Relaxed crystal structures

BiSc3Te2 (R-3m), relaxed in r2SCAN+rVV10:
{"group": "R-3m", "cell": {"a": 4.188, "c": 30.675}, "sites": [["Bi", "3a", 0, 0, 0], ["Sc", "3b", 0, 0, 0.5], ["Sc", "6c", 0, 0, 0.3882], ["Te", "6c", 0, 0, 0.2219]]}

ScMgSbTe (P63mc), relaxed in r2SCAN+rVV10:
{"group": "P6_3mc", "cell": {"a": 4.191, "c": 13.657}, "sites": [["Sc", "2b", "1/3", "2/3", 0.617], ["Mg", "2b", "1/3", "2/3", 0.885], ["Sb", "2a", 0, 0, 0.0001], ["Te", "2b", "1/3", "2/3", 0.2478]]}

CaScSbTe (P63mc), relaxed in r2SCAN+rVV10:
{"group": "P6_3mc", "cell": {"a": 4.28, "c": 14.485}, "sites": [["Sc", "2b", "1/3", "2/3", 0.6072], ["Ca", "2b", "1/3", "2/3", 0.8716], ["Sb", "2a", 0, 0, 0.0024], ["Te", "2b", "1/3", "2/3", 0.2304]]}

BiSc4Te3 (P63/mmc), no spin, relaxed in r2SCAN+rVV10:
{"group": "P6_3/mmc", "cell": {"a": 4.169, "c": 27.366}, "sites": [["Bi", "2a", 0, 0, 0], ["Sc", "4f", "1/3", "2/3", 0.0613], ["Sc", "4f", "1/3", "2/3", 0.1881], ["Te", "4f", "1/3", "2/3", 0.6256], ["Te", "2b", 0, 0, 0.25]]}
